Relaxed surfaces of CaPtZn (Pnma)

Miller indices refer to the conventional cell with roughly a = 7.1 Å, b = 4.3 Å, c = 7.6 Å. A slab's termination, or an adsorbate's site, needn't be the most stable one. Unless it was free, the lattice is the bulk crystal's, which may come from another functional.

A (211) slab (16 Ca, 16 Pt and 16 Zn atoms), relaxed in r2SCAN:
48
Lattice="8.8043 0 0 -4.2949 10.3584 0 0 0 24.5696" pbc="T T F"
Zn 7.652 0.705 7.762
Pt 1.227 5.797 8.125
Ca 3.03 3.341 8.225
Ca 5.253 8.515 8.3
Ca -0.813 3.693 8.422
Pt 5.598 5.508 8.423
Zn -1.049 6.768 8.445
Zn 3.227 0.153 8.462
Pt 5.414 1.437 8.643
Ca 1.442 8.709 8.612
Pt 0.978 1.162 8.954
Zn 3.372 6.158 9.367
Zn 5.49 3.552 10.111
Pt -0.968 8.613 10.261
Ca 7.294 0.941 10.825
Pt 3.479 8.263 10.797
Zn 1.086 2.764 10.92
Ca 0.743 5.981 10.919
Zn -3.194 9.765 10.982
Ca 5.933 6.422 11.111
Ca 3.684 1.182 11.201
Pt 3.215 4.224 11.175
Pt -1.191 3.807 11.584
Zn 1.162 8.843 11.86
Zn 3.347 6.354 12.71
Pt 1.191 1.031 12.986
Pt 5.59 0.614 13.395
Ca 5.12 3.656 13.368
Ca -1.423 8.774 13.458
Zn 7.718 2.074 13.65
Zn -1.101 5.432 13.588
Ca 1.51 3.897 13.745
Ca 3.767 9.216 13.651
Pt 1.03 6.933 13.772
Pt 5.477 6.583 14.309
Zn 3.314 1.286 14.459
Zn 1.137 9.039 15.202
Pt -0.978 3.676 15.616
Pt 3.391 3.401 15.927
Ca 3.067 6.488 15.958
Ca 0.813 1.145 16.148
Zn 5.577 4.686 16.108
Zn -3.246 8.428 16.124
Pt -1.089 9.689 16.146
Ca 5.774 1.497 16.344
Ca -0.744 6.682 16.27
Pt 3.282 9.4 16.444
Zn 1.153 4.133 16.808

A (011) slab (12 Ca, 12 Pt and 12 Zn atoms), relaxed in r2SCAN:
36
Lattice="7.0792 0 0 0 8.8043 0 0 0 25.9166" pbc="T T F"
Ca 6.821 1.378 7.741
Ca 3.797 5.78 7.741
Zn 2.548 2.994 8.638
Zn 0.992 7.396 8.638
Pt 5.069 3.394 8.823
Pt 5.55 7.796 8.823
Pt 1.893 0.775 9.664
Pt 1.647 5.177 9.664
Zn 4.474 1.094 9.771
Zn 6.145 5.496 9.771
Ca 0.104 2.839 10.907
Ca 3.436 7.242 10.907
Ca 3.681 3.696 11.345
Ca 6.937 8.098 11.345
Zn 2.379 1.048 12.233
Zn 1.161 5.45 12.233
Pt 5.011 1.231 12.404
Pt 5.608 5.633 12.404
Pt 1.471 3.171 13.513
Pt 2.068 7.573 13.513
Zn 5.919 3.354 13.684
Zn 4.7 7.756 13.684
Ca 0.142 0.707 14.571
Ca 3.398 5.109 14.571
Ca 3.644 1.563 15.01
Ca 6.975 5.965 15.01
Zn 0.934 3.309 16.146
Zn 2.606 7.711 16.146
Pt 5.432 3.627 16.252
Pt 5.186 8.029 16.252
Pt 1.53 1.008 17.093
Pt 2.01 5.41 17.093
Zn 6.088 1.409 17.279
Zn 4.531 5.811 17.279
Ca 3.282 3.024 18.176
Ca 0.258 7.426 18.176

A (203) slab (20 Ca, 20 Pt and 20 Zn atoms), relaxed in r2SCAN:
60
Lattice="4.3482 0 0 0 26.1815 0 0 0 25.6042" pbc="T T F"
Zn 3.261 1.63 7.845
Ca 3.261 24.63 7.802
Zn 1.087 8.629 7.989
Pt 1.087 0.498 8.542
Ca 3.261 10.971 8.477
Pt 1.087 22.633 8.51
Ca 1.087 19.728 8.825
Pt 3.261 3.771 9.173
Pt 3.261 8.163 9.156
Ca 1.087 5.902 9.454
Zn 3.261 21.992 9.509
Ca 3.261 14.432 9.648
Zn 3.261 17.593 9.639
Zn 1.087 2.753 9.896
Zn 1.087 24.661 10.036
Pt 1.087 12.27 10.126
Pt 1.087 16.501 10.339
Ca 3.261 0.803 10.689
Pt 3.261 19.837 10.869
Ca 1.087 9.385 10.961
Pt 3.261 24.085 11.331
Zn 3.261 11.778 11.468
Zn 3.261 7.362 11.598
Ca 1.087 22.003 11.659
Zn 1.087 14.35 11.786
Zn 1.087 18.753 11.802
Ca 3.261 4.183 11.959
Pt 1.087 2.115 12.503
Pt 1.087 6.313 12.536
Ca 3.261 16.725 12.513
Pt 3.261 9.649 13.068
Pt 3.261 13.847 13.102
Ca 1.087 25.419 13.091
Ca 1.087 11.779 13.646
Zn 3.261 1.612 13.818
Zn 3.261 23.39 13.802
Ca 3.261 20.14 13.945
Zn 1.087 8.6 14.006
Zn 1.087 4.184 14.136
Pt 1.087 18.058 14.273
Ca 3.261 6.577 14.643
Pt 1.087 22.306 14.735
Ca 1.087 15.159 14.915
Pt 3.261 25.643 15.265
Pt 3.261 3.692 15.478
Zn 3.261 17.483 15.568
Zn 3.261 13.209 15.708
Ca 1.087 1.53 15.956
Zn 1.087 24.55 15.965
Zn 1.087 20.151 16.095
Ca 3.261 10.06 16.151
Pt 1.087 7.799 16.448
Pt 1.087 12.19 16.431
Ca 3.261 22.415 16.779
Ca 1.087 4.991 17.127
Pt 3.261 15.464 17.062
Pt 3.261 19.511 17.095
Zn 3.261 7.332 17.616
Zn 1.087 14.332 17.76
Ca 1.087 17.513 17.802

A (212) slab (20 Ca, 20 Pt and 20 Zn atoms), relaxed in r2SCAN:
60
Lattice="10.4271 0 0 4.8062 10.1313 0 0 0 26.0272" pbc="T T F"
Pt 14.124 9.057 7.713
Ca 11.064 1.386 7.786
Ca 3.809 6.1 8.168
Zn 7.929 0.899 8.253
Zn 5.96 8.417 8.412
Pt 6.698 6.026 8.563
Zn 3.619 0.784 8.77
Ca 5.872 3.147 8.86
Pt 2.893 3.175 8.941
Zn 12.123 8.209 9.07
Ca 8.873 7.875 9.382
Pt 5.922 0.157 9.586
Pt 9.211 2.548 9.753
Ca 11.154 4.945 9.927
Zn 8.027 4.768 10.286
Pt 6.832 9.735 10.435
Ca 14.314 9.741 10.502
Zn 1.178 2.054 10.634
Zn 3.677 4.436 10.978
Pt 13.237 6.863 10.981
Ca 5.834 6.776 11.157
Zn 7.269 1.584 11.275
Ca 4.097 1.473 11.67
Pt 6.064 3.826 11.825
Pt 9.237 6.315 11.942
Ca 11.118 8.74 12.108
Zn 7.943 8.514 12.469
Ca 9.38 3.323 12.65
Pt 1.963 3.339 12.731
Zn 11.644 5.83 12.834
Zn 14.016 8.034 13.193
Pt 8.464 0.394 13.296
Ca 1.047 0.409 13.378
Zn 7.29 5.35 13.558
Ca 4.116 5.124 13.919
Pt 5.997 7.549 14.085
Pt 9.169 10.038 14.202
Ca 6.331 2.259 14.358
Zn 3.159 2.149 14.753
Ca 9.399 7.088 14.871
Pt 12.424 7.001 15.046
Zn 11.556 9.427 15.049
Zn 9.249 1.678 15.393
Ca 11.347 4.122 15.525
Pt 8.401 4.128 15.593
Zn 7.207 9.096 15.742
Ca 14.506 8.918 16.1
Pt 1.216 1.184 16.275
Pt 4.505 3.576 16.441
Ca 6.36 5.989 16.645
Zn 3.111 5.655 16.957
Pt 7.534 0.558 17.086
Ca 4.556 0.586 17.167
Zn 6.808 2.948 17.257
Pt 8.535 7.838 17.464
Zn 9.273 5.447 17.615
Zn 2.498 2.833 17.774
Ca 11.424 7.764 17.859
Ca 9.79 2.346 18.241
Pt 11.536 4.807 18.314

A (010) slab (12 Ca, 12 Pt and 12 Zn atoms), relaxed in r2SCAN:
36
Lattice="7.0792 0 0 0 7.6556 0 0 0 25.8905" pbc="T T F"
Zn 2.496 0.704 7.544
Zn 6.035 3.124 7.544
Ca 3.453 5.224 7.597
Ca 6.993 6.259 7.597
Pt 5.04 0.796 7.652
Pt 1.5 3.032 7.652
Pt 5.572 4.619 9.611
Pt 2.033 6.864 9.611
Ca 0.12 1.458 9.715
Ca 3.659 2.37 9.715
Zn 1.171 4.424 9.713
Zn 4.711 7.059 9.713
Zn 2.394 0.577 11.832
Zn 5.934 3.251 11.832
Ca 3.471 5.3 11.847
Ca 7.011 6.183 11.847
Pt 5.038 0.788 11.879
Pt 1.499 3.04 11.879
Ca 0.068 1.472 14.044
Ca 3.608 2.356 14.044
Pt 5.58 4.616 14.011
Pt 2.041 6.868 14.011
Zn 1.145 4.405 14.058
Zn 4.685 7.079 14.058
Zn 2.369 0.596 16.177
Zn 5.908 3.232 16.177
Ca 3.42 5.286 16.175
Ca 6.96 6.198 16.175
Pt 5.047 0.791 16.279
Pt 1.507 3.037 16.279
Pt 5.579 4.623 18.238
Pt 2.039 6.86 18.238
Ca 0.086 1.396 18.294
Ca 3.626 2.431 18.294
Zn 1.044 4.532 18.347
Zn 4.583 6.951 18.347

A (302) slab (24 Ca, 24 Pt and 24 Zn atoms), relaxed in r2SCAN:
72
Lattice="4.3482 0 0 0 26.9803 0 0 0 27.642" pbc="T T F"
Zn 3.261 3.172 7.616
Ca 1.087 5.403 7.726
Pt 1.087 2.038 8.041
Zn 1.087 26.55 8.442
Pt 1.087 8.215 8.49
Ca 3.261 10.276 8.495
Ca 1.087 23.473 8.96
Zn 3.261 7.274 9.237
Pt 3.261 25.373 9.411
Zn 3.261 13.185 9.646
Ca 1.087 15.423 9.628
Pt 3.261 4.778 9.704
Pt 1.087 11.97 9.943
Ca 3.261 1.303 9.958
Zn 1.087 3.416 10.191
Pt 1.087 18.276 10.389
Ca 3.261 20.372 10.39
Zn 1.087 9.518 10.663
Zn 3.261 17.293 11.016
Ca 1.087 6.449 11.218
Zn 3.261 23.6 11.293
Pt 3.261 14.832 11.608
Ca 1.087 25.808 11.556
Pt 3.261 8.492 11.695
Pt 1.087 22.248 11.651
Ca 3.261 11.378 12.089
Zn 1.087 13.511 12.138
Pt 1.087 1.766 12.187
Zn 1.087 19.767 12.449
Ca 3.261 3.871 12.586
Zn 3.261 0.717 13.107
Ca 1.087 16.638 13.052
Pt 3.261 18.737 13.424
Pt 3.261 25.121 13.526
Zn 3.261 6.916 13.743
Ca 1.087 8.991 13.842
Ca 3.261 21.705 13.8
Zn 1.087 23.779 13.899
Pt 1.087 5.574 14.116
Pt 1.087 11.959 14.218
Zn 1.087 2.998 14.535
Ca 3.261 14.057 14.59
Ca 1.087 26.824 15.056
Zn 3.261 10.928 15.193
Pt 3.261 1.949 15.455
Zn 3.261 17.185 15.504
Ca 1.087 19.317 15.553
Pt 1.087 22.203 15.947
Pt 3.261 8.447 15.991
Pt 1.087 15.863 16.034
Ca 3.261 4.887 16.086
Zn 1.087 7.095 16.349
Ca 3.261 24.247 16.424
Zn 1.087 13.402 16.626
Zn 3.261 21.177 16.979
Ca 1.087 10.323 17.252
Pt 3.261 12.419 17.253
Zn 3.261 0.299 17.451
Ca 1.087 2.412 17.684
Pt 3.261 18.725 17.699
Pt 1.087 25.917 17.938
Ca 3.261 15.272 18.014
Zn 1.087 17.51 17.996
Pt 1.087 5.322 18.231
Zn 1.087 23.421 18.405
Ca 3.261 7.222 18.682
Ca 1.087 20.42 19.147
Zn 3.261 4.145 19.2
Pt 3.261 22.48 19.152
Pt 3.261 1.677 19.601
Ca 3.261 25.292 19.916
Zn 1.087 0.543 20.026

A (102) slab (16 Ca, 16 Pt and 16 Zn atoms), relaxed in r2SCAN:
48
Lattice="4.3482 0 0 0 16.0956 0 0 0 28.4343" pbc="T T F"
Zn 1.087 14.375 7.638
Ca 3.261 0.679 7.883
Zn 3.261 7.378 8.395
Ca 3.261 4.26 8.708
Pt 3.261 14.048 8.852
Pt 1.087 6.304 9.26
Pt 1.087 2.141 9.396
Pt 3.261 9.673 9.413
Ca 1.087 11.817 9.413
Zn 1.087 8.732 10.266
Ca 1.087 15.473 10.496
Zn 3.261 1.824 10.785
Zn 1.087 4.345 10.872
Ca 3.261 6.818 11.308
Zn 3.261 13.515 11.359
Ca 3.261 10.382 12.124
Pt 3.261 4.009 12.265
Pt 1.087 12.605 12.429
Pt 3.261 15.953 12.547
Pt 1.087 8.368 12.888
Ca 1.087 2.039 12.973
Zn 1.087 15.01 13.585
Ca 1.087 5.553 13.927
Zn 3.261 8.003 14.231
Zn 1.087 10.679 14.203
Ca 3.261 13.128 14.507
Zn 3.261 3.672 14.85
Ca 3.261 0.547 15.461
Pt 3.261 10.313 15.546
Pt 1.087 2.729 15.887
Pt 3.261 6.077 16.005
Pt 1.087 14.673 16.169
Ca 1.087 8.3 16.31
Zn 1.087 5.166 17.075
Ca 1.087 11.864 17.126
Zn 1.087 0.762 17.649
Zn 3.261 14.336 17.562
Ca 3.261 3.208 17.938
Zn 3.261 9.95 18.168
Pt 3.261 0.445 19.038
Ca 3.261 6.864 19.021
Pt 1.087 9.008 19.022
Pt 3.261 12.377 19.174
Pt 1.087 4.634 19.583
Ca 1.087 14.422 19.726
Zn 1.087 11.304 20.039
Ca 1.087 1.907 20.551
Zn 3.261 4.307 20.797

A (013) slab (20 Ca, 20 Pt and 20 Zn atoms), relaxed in r2SCAN:
60
Lattice="7.0792 0 0 0 15.1252 0 0 0 24.6025" pbc="T T F"
Ca 0.048 7.149 7.585
Ca 3.492 14.712 7.585
Pt 2.13 2.238 7.879
Zn 2.502 4.767 7.89
Pt 1.41 9.801 7.879
Zn 1.038 12.329 7.89
Zn 4.616 2.606 7.976
Zn 6.003 10.169 7.976
Pt 5.013 5.125 8.21
Pt 5.606 12.688 8.21
Ca 7.041 0.135 8.311
Ca 3.578 7.698 8.311
Ca 0.103 3.51 9.556
Ca 3.436 11.072 9.556
Pt 1.514 6.138 9.891
Pt 2.025 13.7 9.891
Zn 2.427 1.141 10.09
Zn 1.113 8.704 10.09
Pt 5.117 1.321 10.189
Zn 5.95 6.326 10.233
Pt 5.502 8.883 10.189
Zn 4.669 13.889 10.233
Ca 3.665 3.989 10.544
Ca 6.954 11.551 10.544
Ca 3.414 7.34 11.908
Ca 0.126 14.903 11.908
Pt 1.512 2.475 12.102
Pt 2.027 10.038 12.102
Zn 5.986 2.58 12.342
Zn 1.094 5.045 12.26
Zn 4.633 10.142 12.342
Zn 2.446 12.608 12.26
Pt 5.567 5.15 12.5
Pt 5.052 12.712 12.5
Ca 3.665 0.285 12.694
Ca 6.953 7.847 12.694
Ca 3.415 3.636 14.058
Ca 0.125 11.199 14.058
Zn 1.13 1.299 14.37
Pt 1.963 6.304 14.413
Zn 2.41 8.861 14.37
Pt 1.577 13.867 14.413
Zn 4.652 6.484 14.513
Zn 5.967 14.047 14.513
Pt 5.565 1.487 14.711
Pt 5.054 9.05 14.711
Ca 6.976 4.115 15.046
Ca 3.643 11.678 15.046
Ca 0.038 7.49 16.292
Ca 3.502 15.053 16.292
Pt 2.066 2.5 16.393
Pt 1.473 10.063 16.393
Zn 2.463 5.019 16.627
Zn 1.076 12.581 16.627
Zn 4.577 2.858 16.712
Pt 4.95 5.387 16.723
Zn 6.042 10.421 16.712
Pt 5.669 12.949 16.723
Ca 7.031 0.476 17.017
Ca 3.588 8.038 17.017

A (111) slab (16 Ca, 16 Pt and 16 Zn atoms), relaxed in r2SCAN:
48
Lattice="8.3079 0 0 2.2758 8.5051 0 0 0 28.4291" pbc="T T F"
Zn 7.364 8.15 7.772
Ca 9.284 5.75 7.967
Zn 7.17 3.516 8.288
Pt 6.52 6.004 8.802
Pt 5.614 1.682 9.059
Ca 4.094 4.168 9.073
Ca 2.632 0.685 9.262
Pt 1.14 3.275 9.492
Pt 2.647 7.294 9.792
Zn 7.948 1.236 10.093
Ca 8.062 7.638 10.73
Zn 4.969 6.559 10.798
Zn 1.883 5.195 10.988
Ca 7.07 4.153 11.171
Zn 4.811 2.032 11.408
Pt 4.134 4.43 12.097
Pt 3.422 0.043 12.3
Ca 1.763 2.492 12.363
Pt 7.122 1.557 12.698
Ca 2.777 7.628 12.699
Pt 8.738 5.714 13.067
Zn 7.96 8.118 13.689
Ca 5.776 6.007 14.012
Zn 7.887 3.555 14.234
Zn 2.696 4.951 14.195
Ca 4.807 2.498 14.417
Zn 2.624 0.387 14.74
Pt 1.845 2.791 15.362
Ca 7.807 0.877 15.73
Pt 3.461 6.948 15.731
Ca 8.821 6.013 16.066
Pt 7.161 8.462 16.129
Pt 6.449 4.076 16.332
Zn 5.773 6.473 17.021
Ca 3.513 4.352 17.258
Zn 8.701 3.31 17.441
Zn 5.614 1.946 17.631
Ca 2.522 0.867 17.699
Zn 2.636 7.269 18.336
Pt 7.937 1.211 18.637
Pt 9.444 5.23 18.937
Ca 7.952 7.82 19.167
Ca 6.489 4.338 19.356
Pt 4.97 6.824 19.37
Pt 4.064 2.501 19.627
Zn 3.413 4.989 20.141
Ca 1.3 2.755 20.463
Zn 3.219 0.355 20.657
